Relaxed structures: F-43m AlAs(100) on Cmce LaOS(201)

6 cells of AlAs(100) on 2 of LaOS(201), with [010] along [010]; the film is strained by +4.6% and +4.3% in the plane and −4.4% along its normal. The learned potential PET-MAD placed the film on the substrate, for up to three pairs of terminations. DFT then relaxed up to 6 Å on each side of the interface, with the rest of the substrate held and the rest of the film rigid, and the same atoms of each slab alone.

The interface (42 Al, 42 As, 36 La, 36 O and 36 S atoms), relaxed in r2SCAN+rVV10:
192
Lattice="5.9275 0 0 0 17.7275 0 0 0 51.2" pbc="T T F"
S 4.667 0.843 6.53
S 1.704 9.707 6.53
O 1.775 4.88 6.627
O 4.739 13.743 6.627
La 0.291 3.347 7.027
La 3.255 12.211 7.027
S 0.141 0.544 8.054
S 3.104 9.408 8.054
La 2.875 5.381 8.412
La 5.839 14.245 8.412
O 4.566 3.624 8.65
O 1.602 12.488 8.65
O 1.632 3.463 8.914
O 4.596 12.326 8.914
La 3.195 1.593 9.08
La 0.231 10.457 9.08
S 0.786 7.49 9.292
S 3.75 16.353 9.292
S 5.17 6.521 10.365
S 2.207 15.385 10.365
La 0.094 3.405 10.691
La 3.058 12.268 10.691
O 1.579 1.47 10.922
O 4.543 10.333 10.922
O 4.525 1.612 11.01
O 1.561 10.475 11.01
La 2.972 8.54 11.278
La 0.008 17.403 11.278
S 2.227 5.52 11.494
S 5.191 14.384 11.494
S 3.703 4.492 12.603
S 0.739 13.356 12.603
La 2.964 1.43 12.838
La 0 10.293 12.838
O 1.45 8.43 13.154
O 4.413 8.43 13.154
O 1.45 17.293 13.154
O 4.413 17.293 13.154
La 0 6.566 13.47
La 2.964 15.429 13.47
S 0.739 3.503 13.704
S 3.703 12.367 13.704
S 5.188 2.513 14.807
S 2.224 11.377 14.807
La 2.964 8.315 15.041
La 0 17.178 15.041
O 1.514 6.451 15.357
O 4.478 6.451 15.357
O 1.514 15.315 15.357
O 4.478 15.315 15.357
La 2.964 4.587 15.673
La 0 13.451 15.673
S 2.224 1.524 15.908
S 5.188 10.388 15.908
S 3.703 0.535 17.01
S 0.739 9.399 17.01
La 0 6.336 17.244
La 2.964 15.2 17.244
O 1.45 4.472 17.56
O 4.413 4.472 17.56
O 1.45 13.336 17.56
O 4.413 13.336 17.56
La 0 2.608 17.877
La 2.964 11.472 17.877
S 3.703 8.409 18.111
S 0.739 17.273 18.111
S 2.224 7.42 19.213
S 5.188 16.284 19.213
La 2.964 4.357 19.447
La 0 13.221 19.447
O 1.514 2.494 19.764
O 4.478 2.494 19.764
O 1.514 11.357 19.764
O 4.478 11.357 19.764
La 2.964 0.629 20.08
La 0 9.493 20.08
S 5.188 6.431 20.314
S 2.224 15.295 20.314
S 3.683 14.302 21.445
S 0.722 5.453 21.464
La 0.012 2.381 21.659
La 2.972 11.249 21.667
O 1.46 0.504 21.957
O 4.407 0.476 21.952
O 1.449 9.326 21.99
O 4.433 9.357 22.002
La 2.975 7.477 22.299
La 5.91 16.374 22.284
S 3.739 4.481 22.513
S 0.744 13.324 22.52
S 2.222 3.52 23.597
S 5.136 12.382 23.608
La 2.955 0.483 23.829
La 0.024 9.276 23.839
O 1.505 16.263 24.09
O 4.525 7.341 24.162
O 1.519 7.338 24.323
O 4.455 16.25 24.341
La 5.868 5.392 24.506
La 2.919 14.407 24.477
S 5.322 2.343 24.605
S 2.176 11.36 24.638
S 3.627 10.253 25.658
S 0.907 1.467 25.793
La 3.093 7.294 26.03
La 0.185 16.438 26.051
O 4.311 5.327 26.224
O 1.975 14.959 26.499
Al 3.606 4.319 27.471
Al 3.348 10.357 27.912
Al 2.821 15.547 27.904
As 1.669 5.621 28.202
As 4.821 2.483 28.306
As 4.856 8.549 28.336
As 4.853 14.387 28.279
As 1.556 11.784 28.355
As 1.718 17.562 28.481
Al 0.244 4.079 29.648
Al 3.217 7.076 29.695
Al 3.255 1.301 29.779
Al 0.354 10.125 29.766
Al 3.228 13.015 29.752
Al 0.214 16.009 29.782
As 4.735 5.629 31.037
As 1.731 2.722 31.113
As 1.767 8.566 31.085
As 4.723 11.549 31.108
As 1.753 14.526 31.101
As 4.696 17.493 31.13
Al 3.238 4.18 32.431
Al 0.255 7.107 32.431
Al 3.23 10.068 32.447
Al 0.277 13.038 32.45
Al 0.276 1.226 32.452
Al 3.235 16.004 32.456
As 4.716 2.695 33.795
As 1.752 5.65 33.795
As 4.716 8.604 33.795
As 1.752 11.559 33.795
As 4.716 14.514 33.795
As 1.752 17.468 33.795
Al 3.234 1.218 35.15
Al 0.27 4.172 35.15
Al 3.234 7.127 35.15
Al 0.27 10.082 35.15
Al 3.234 13.036 35.15
Al 0.27 15.991 35.15
As 1.752 2.695 36.504
As 4.716 5.65 36.504
As 1.752 8.604 36.504
As 4.716 11.559 36.504
As 1.752 14.514 36.504
As 4.716 17.468 36.504
Al 0.27 1.218 37.858
Al 3.234 4.172 37.858
Al 0.27 7.127 37.858
Al 3.234 10.082 37.858
Al 0.27 13.036 37.858
Al 3.234 15.991 37.858
As 4.716 2.695 39.213
As 1.752 5.65 39.213
As 4.716 8.604 39.213
As 1.752 11.559 39.213
As 4.716 14.514 39.213
As 1.752 17.468 39.213
Al 3.234 1.218 40.567
Al 0.27 4.172 40.567
Al 3.234 7.127 40.567
Al 0.27 10.082 40.567
Al 3.234 13.036 40.567
Al 0.27 15.991 40.567
As 1.768 2.682 41.924
As 4.705 5.665 41.919
As 1.768 8.591 41.924
As 4.705 11.574 41.919
As 1.768 14.501 41.924
As 4.705 17.483 41.919
Al 0.265 1.219 43.313
Al 3.233 4.181 43.31
Al 0.265 7.128 43.313
Al 3.233 10.09 43.31
Al 0.265 13.038 43.313
Al 3.233 15.999 43.31
Al 3.213 1.227 44.373
Al 3.213 7.136 44.373
Al 3.213 13.045 44.373
As 4.846 2.835 44.703
As 1.606 5.508 44.706
As 4.846 8.744 44.703
As 1.606 11.417 44.706
As 4.846 14.653 44.703
As 1.606 17.326 44.706

The strained slab of F-43m AlAs(100) alone (42 Al and 42 As atoms), relaxed in r2SCAN+rVV10:
84
Lattice="5.9275 0 0 0 17.7275 0 0 0 30.24" pbc="T T F"
As 4.872 2.567 6.903
As 1.628 5.804 6.903
As 4.872 8.477 6.901
As 1.628 11.712 6.901
As 4.87 14.385 6.902
As 1.626 17.621 6.902
Al 3.245 4.18 7.157
Al 3.244 10.089 7.163
Al 3.243 15.997 7.163
Al 3.247 1.231 8.318
Al 0.283 4.189 8.317
Al 3.251 7.141 8.318
Al 0.283 10.098 8.316
Al 3.248 13.049 8.319
Al 0.281 16.006 8.317
As 1.774 2.721 9.707
As 4.721 5.656 9.71
As 1.776 8.63 9.705
As 4.72 11.565 9.709
As 1.774 14.539 9.706
As 4.719 17.474 9.709
Al 0.284 1.232 11.05
Al 0.285 7.142 11.05
Al 0.284 13.051 11.05
Al 3.248 4.187 11.07
Al 3.248 10.096 11.07
Al 3.247 16.005 11.07
As 4.73 2.71 12.409
As 1.766 5.664 12.409
As 4.73 8.619 12.409
As 1.766 11.573 12.409
As 4.73 14.528 12.409
As 1.766 17.483 12.409
Al 3.248 1.232 13.764
Al 0.284 4.187 13.764
Al 3.248 7.141 13.764
Al 0.284 10.096 13.764
Al 3.248 13.051 13.764
Al 0.284 16.005 13.764
As 1.766 2.71 15.118
As 4.73 5.664 15.118
As 1.766 8.619 15.118
As 4.73 11.573 15.118
As 1.766 14.528 15.118
As 4.73 17.483 15.118
Al 0.284 1.232 16.472
Al 3.248 4.187 16.472
Al 0.284 7.141 16.472
Al 3.248 10.096 16.472
Al 0.284 13.051 16.472
Al 3.248 16.005 16.472
As 4.73 2.71 17.827
As 1.766 5.664 17.827
As 4.73 8.619 17.827
As 1.766 11.573 17.827
As 4.73 14.528 17.827
As 1.766 17.483 17.827
Al 3.248 1.232 19.181
Al 0.284 4.187 19.181
Al 3.248 7.141 19.181
Al 0.284 10.096 19.181
Al 3.248 13.051 19.181
Al 0.284 16.005 19.181
As 1.782 2.697 20.538
As 4.719 5.679 20.533
As 1.782 8.606 20.538
As 4.719 11.588 20.533
As 1.782 14.515 20.538
As 4.719 17.498 20.533
Al 0.279 1.234 21.927
Al 3.247 4.195 21.924
Al 0.279 7.143 21.927
Al 3.247 10.104 21.924
Al 0.279 13.052 21.927
Al 3.247 16.014 21.924
Al 3.227 1.241 22.987
Al 3.227 7.151 22.987
Al 3.227 13.06 22.987
As 4.86 2.849 23.317
As 1.62 5.522 23.319
As 4.86 8.758 23.317
As 1.62 11.431 23.319
As 4.86 14.668 23.317
As 1.62 17.34 23.319

The interface (42 Al, 42 As, 36 La, 36 O and 36 S atoms), relaxed in r2SCAN+rVV10:
192
Lattice="5.9275 0 0 0 17.7275 0 0 0 53.76" pbc="T T F"
S 4.667 0.843 7.116
S 1.704 9.707 7.116
O 1.775 4.88 7.212
O 4.739 13.743 7.212
La 0.291 3.347 7.613
La 3.255 12.211 7.613
S 0.141 0.544 8.64
S 3.104 9.408 8.64
La 2.875 5.381 8.998
La 5.839 14.245 8.998
O 4.566 3.624 9.236
O 1.602 12.488 9.236
O 1.632 3.463 9.5
O 4.596 12.326 9.5
La 3.195 1.593 9.666
La 0.231 10.457 9.666
S 0.786 7.49 9.878
S 3.75 16.353 9.878
S 5.17 6.521 10.951
S 2.207 15.385 10.951
La 0.094 3.405 11.277
La 3.058 12.268 11.277
O 1.579 1.47 11.508
O 4.543 10.333 11.508
O 4.525 1.612 11.596
O 1.561 10.475 11.596
La 2.972 8.54 11.863
La 0.008 17.403 11.863
S 2.227 5.52 12.08
S 5.191 14.384 12.08
S 3.703 4.492 13.189
S 0.739 13.356 13.189
La 2.964 1.43 13.424
La 0 10.293 13.424
O 1.45 8.43 13.74
O 4.413 8.43 13.74
O 1.45 17.293 13.74
O 4.413 17.293 13.74
La 0 6.566 14.056
La 2.964 15.429 14.056
S 0.739 3.503 14.29
S 3.703 12.367 14.29
S 5.188 2.513 15.393
S 2.224 11.377 15.393
La 2.964 8.315 15.627
La 0 17.178 15.627
O 1.514 6.451 15.943
O 4.478 6.451 15.943
O 1.514 15.315 15.943
O 4.478 15.315 15.943
La 2.964 4.587 16.259
La 0 13.451 16.259
S 2.224 1.524 16.494
S 5.188 10.388 16.494
S 3.703 0.535 17.596
S 0.739 9.399 17.596
La 0 6.336 17.83
La 2.964 15.2 17.83
O 1.45 4.472 18.146
O 4.413 4.472 18.146
O 1.45 13.336 18.146
O 4.413 13.336 18.146
La 0 2.608 18.462
La 2.964 11.472 18.462
S 3.703 8.409 18.697
S 0.739 17.273 18.697
S 2.224 7.42 19.799
S 5.188 16.284 19.799
La 2.964 4.357 20.033
La 0 13.221 20.033
O 1.514 2.494 20.349
O 4.478 2.494 20.349
O 1.514 11.357 20.349
O 4.478 11.357 20.349
La 2.964 0.629 20.666
La 0 9.493 20.666
S 5.188 6.431 20.9
S 2.224 15.295 20.9
S 3.656 14.266 22.038
S 0.698 5.445 22.088
La 0.029 2.4 22.229
La 2.966 11.241 22.236
O 1.471 0.505 22.521
O 1.438 9.337 22.534
O 4.403 9.369 22.514
O 4.424 0.541 22.614
La 0.003 16.338 22.797
La 2.954 7.48 22.889
S 0.755 13.269 23.169
S 3.767 4.386 23.253
S 2.149 3.382 24.16
S 5.106 12.371 24.24
La 2.972 0.439 24.43
La 5.912 9.357 24.374
O 1.591 16.234 24.595
O 4.49 7.468 24.714
O 4.565 16.074 24.682
O 1.525 7.398 24.913
La 2.92 14.441 25.125
La 0.047 5.657 25.329
S 2.515 10.569 25.329
S 5.866 1.551 25.592
La 0.154 16.433 26.496
La 3.172 7.82 26.595
S 5.193 10.445 27.088
O 1.392 14.53 27.051
As 3.001 4.656 27.152
O 5.284 6.704 27.276
As 1.56 10.843 27.394
As 3.246 16.875 27.474
S 0.223 1.66 27.676
Al 4.619 5.773 28.602
Al 2.108 15.048 28.577
Al 1.833 3.277 28.678
Al 4.608 0.341 29
Al 4.356 11.277 29.076
Al 2.369 9.625 29.4
As 3.374 13.477 29.996
As 0.353 16.451 30.011
As 0.271 4.595 30.096
As 3.356 7.481 30.08
As 3.174 1.835 30.235
As 0.372 10.585 30.421
Al 1.763 6.107 31.426
Al 4.781 15.013 31.395
Al 1.763 0.199 31.469
Al 4.743 3.218 31.547
Al 4.765 9.007 31.536
Al 1.857 12.164 31.544
As 0.305 1.695 32.84
As 3.296 10.575 32.849
As 0.305 13.583 32.847
As 3.29 16.469 32.804
As 3.255 4.695 32.854
As 0.344 7.569 32.858
Al 4.764 0.233 34.192
Al 1.8 3.188 34.192
Al 4.764 6.143 34.192
Al 1.8 9.097 34.192
Al 4.764 12.052 34.192
Al 1.8 15.006 34.192
As 3.282 1.711 35.546
As 0.318 4.665 35.546
As 3.282 7.62 35.546
As 0.318 10.574 35.546
As 3.282 13.529 35.546
As 0.318 16.483 35.546
Al 1.8 0.233 36.901
Al 4.764 3.188 36.901
Al 1.8 6.143 36.901
Al 4.764 9.097 36.901
Al 1.8 12.052 36.901
Al 4.764 15.006 36.901
As 0.318 1.711 38.255
As 3.282 4.665 38.255
As 0.318 7.62 38.255
As 3.282 10.574 38.255
As 0.318 13.529 38.255
As 3.282 16.483 38.255
Al 4.764 0.233 39.609
Al 1.8 3.188 39.609
Al 4.764 6.143 39.609
Al 1.8 9.097 39.609
Al 4.764 12.052 39.609
Al 1.8 15.006 39.609
As 3.282 1.711 40.964
As 0.318 4.665 40.964
As 3.282 7.62 40.964
As 0.318 10.574 40.964
As 3.282 13.529 40.964
As 0.318 16.483 40.964
Al 1.779 0.213 42.316
Al 4.783 3.208 42.31
Al 1.779 6.122 42.316
Al 4.783 9.117 42.31
Al 1.779 12.031 42.316
Al 4.783 15.027 42.31
As 0.317 1.716 43.68
As 3.285 4.665 43.676
As 0.317 7.625 43.68
As 3.285 10.574 43.676
As 0.317 13.534 43.68
As 3.285 16.484 43.676
Al 4.356 0.646 44.908
Al 2.212 2.784 44.907
Al 4.356 6.555 44.908
Al 2.212 8.693 44.907
Al 4.356 12.465 44.908
Al 2.212 14.602 44.907
As 3.238 1.669 46.669
As 3.238 7.578 46.669
As 3.238 13.488 46.669

The strained slab of F-43m AlAs(100) alone (42 Al and 42 As atoms), relaxed in r2SCAN+rVV10:
84
Lattice="5.9275 0 0 0 17.7275 0 0 0 33.6" pbc="T T F"
As 3.23 4.7 7.044
As 3.23 10.609 7.043
As 3.233 16.518 7.045
Al 2.212 3.59 8.784
Al 4.343 5.715 8.783
Al 2.212 9.499 8.783
Al 4.344 11.624 8.783
Al 2.214 15.409 8.785
Al 4.345 17.534 8.785
As 3.282 1.703 10.015
As 0.309 4.649 10.011
As 3.282 7.612 10.015
As 0.31 10.557 10.011
As 3.283 13.52 10.015
As 0.311 16.466 10.012
Al 1.773 0.244 11.382
Al 4.775 3.161 11.392
Al 1.772 6.152 11.381
Al 4.775 9.07 11.391
Al 1.773 12.061 11.38
Al 4.775 14.979 11.392
As 3.272 4.658 12.726
As 3.273 10.567 12.726
As 3.273 16.477 12.727
As 0.312 1.7 12.755
As 0.312 7.61 12.754
As 0.312 13.518 12.754
Al 4.756 0.225 14.088
Al 1.792 3.18 14.088
Al 4.756 6.134 14.088
Al 1.792 9.089 14.088
Al 4.756 12.043 14.088
Al 1.792 14.998 14.088
As 3.274 1.702 15.443
As 0.31 4.657 15.443
As 3.274 7.612 15.443
As 0.31 10.566 15.443
As 3.274 13.521 15.443
As 0.31 16.475 15.443
Al 1.792 0.225 16.797
Al 4.756 3.18 16.797
Al 1.792 6.134 16.797
Al 4.756 9.089 16.797
Al 1.792 12.043 16.797
Al 4.756 14.998 16.797
As 0.31 1.702 18.151
As 3.274 4.657 18.151
As 0.31 7.612 18.151
As 3.274 10.566 18.151
As 0.31 13.521 18.151
As 3.274 16.475 18.151
Al 4.756 0.225 19.506
Al 1.792 3.18 19.506
Al 4.756 6.134 19.506
Al 1.792 9.089 19.506
Al 4.756 12.043 19.506
Al 1.792 14.998 19.506
As 3.274 1.702 20.86
As 0.31 4.657 20.86
As 3.274 7.612 20.86
As 0.31 10.566 20.86
As 3.274 13.521 20.86
As 0.31 16.475 20.86
Al 1.771 0.205 22.213
Al 4.775 3.2 22.207
Al 1.771 6.114 22.213
Al 4.775 9.109 22.207
Al 1.771 12.023 22.213
Al 4.775 15.018 22.207
As 0.309 1.708 23.576
As 3.277 4.657 23.573
As 0.309 7.617 23.576
As 3.277 10.566 23.573
As 0.309 13.526 23.576
As 3.277 16.476 23.573
Al 4.348 0.638 24.804
Al 2.204 2.776 24.804
Al 4.348 6.547 24.804
Al 2.204 8.685 24.804
Al 4.348 12.457 24.804
Al 2.204 14.594 24.804
As 3.23 1.661 26.566
As 3.23 7.57 26.566
As 3.23 13.479 26.566
